Relaxed surfaces of Pd3Au2Bi (P-3m1)

Miller indices refer to the conventional cell with roughly a = 4.7 Å, c = 5.7 Å. A slab's termination, or an adsorbate's site, needn't be the most stable one. Unless it was free, the lattice is the bulk crystal's, which may come from another functional.

A (11-20) slab with CO added as an adsorbate (Au16Bi8COPd24), relaxed in RPBE with the first 24 atoms held:
50
Lattice="5.7485 8.1771 0 -5.7485 8.1771 0 0 0 21.5416" pbc="T T F"
Bi -2.874 8.177 5.678
Bi 2.874 8.177 5.678
Au 0.816 2.8 5.948
Au -0.816 5.377 5.948
Au 0.816 10.977 5.948
Au -0.816 13.554 5.948
Pd 0 0 6.125
Pd 0 8.177 6.125
Pd -3.737 5.447 6.205
Pd 2.012 5.447 6.205
Pd -2.012 10.908 6.205
Pd 3.737 10.908 6.205
Pd -1.965 6.925 8.078
Pd 3.784 6.925 8.078
Pd -3.784 9.429 8.078
Pd 1.965 9.429 8.078
Pd 0 4.089 8.322
Pd 0 12.266 8.322
Au -0.851 1.399 8.434
Au 0.851 6.778 8.434
Au -0.851 9.576 8.434
Au 0.851 14.955 8.434
Bi -2.874 4.089 8.52
Bi 2.874 4.089 8.52
Bi -2.887 8.164 10.466
Bi 2.862 8.166 10.483
Au 0.851 10.852 10.607
Au -0.908 13.661 10.6
Au 0.88 2.64 10.665
Au -0.941 5.52 10.656
Pd -0.008 8.165 10.698
Pd 5.734 8.162 10.698
Pd -1.949 2.816 10.929
Pd 1.88 5.336 10.923
Pd -1.999 10.973 10.959
Pd 1.932 13.531 10.957
Pd 3.625 6.824 12.834
Pd 2.053 9.477 12.829
Pd -0.056 4.08 12.9
Pd -0.053 12.253 12.886
Pd -3.646 9.394 13.045
Au -0.799 1.28 13.078
Pd -2.171 6.904 13.053
Au 0.729 6.859 13.083
Au -0.723 9.495 13.07
Au 0.652 14.997 13.077
Bi 2.815 4.104 13.321
Bi 2.828 12.208 13.324
C -2.913 8.152 14.496
O -2.914 8.152 15.672

A (11-20) slab with CO added as an adsorbate (Au16Bi8COPd24), relaxed in RPBE with the first 24 atoms held:
50
Lattice="5.7485 8.1771 0 -5.7485 8.1771 0 0 0 21.5416" pbc="T T F"
Bi -2.874 8.177 5.678
Bi 2.874 8.177 5.678
Au 0.816 2.8 5.948
Au -0.816 5.377 5.948
Au 0.816 10.977 5.948
Au -0.816 13.554 5.948
Pd 0 0 6.125
Pd 0 8.177 6.125
Pd -3.737 5.447 6.205
Pd 2.012 5.447 6.205
Pd -2.012 10.908 6.205
Pd 3.737 10.908 6.205
Pd -1.965 6.925 8.078
Pd 3.784 6.925 8.078
Pd -3.784 9.429 8.078
Pd 1.965 9.429 8.078
Pd 0 4.089 8.322
Pd 0 12.266 8.322
Au -0.851 1.399 8.434
Au 0.851 6.778 8.434
Au -0.851 9.576 8.434
Au 0.851 14.955 8.434
Bi -2.874 4.089 8.52
Bi 2.874 4.089 8.52
Bi -2.843 8.166 10.51
Bi 2.902 8.154 10.486
Au 0.856 2.685 10.574
Au 0.855 10.87 10.608
Au -0.839 13.678 10.598
Au -0.91 5.514 10.675
Pd -5.709 8.181 10.712
Pd 0.03 8.167 10.714
Pd -1.965 2.805 10.932
Pd 1.915 5.346 10.926
Pd -1.975 11.04 10.948
Pd -3.753 5.353 11.044
Pd 3.676 6.777 12.831
Pd 1.983 9.413 12.805
Pd -3.783 9.529 12.793
Pd -0.036 4.004 12.9
Pd -0.048 12.263 12.906
Au -0.837 9.483 13.043
Au 0.784 6.811 13.09
Au 4.879 9.411 13.091
Au 0.727 15.055 13.1
Pd -2.066 6.707 13.155
Bi 2.825 4.072 13.345
Bi 2.823 12.066 13.362
C -2.119 7.111 15.032
O -2.163 7.317 16.167
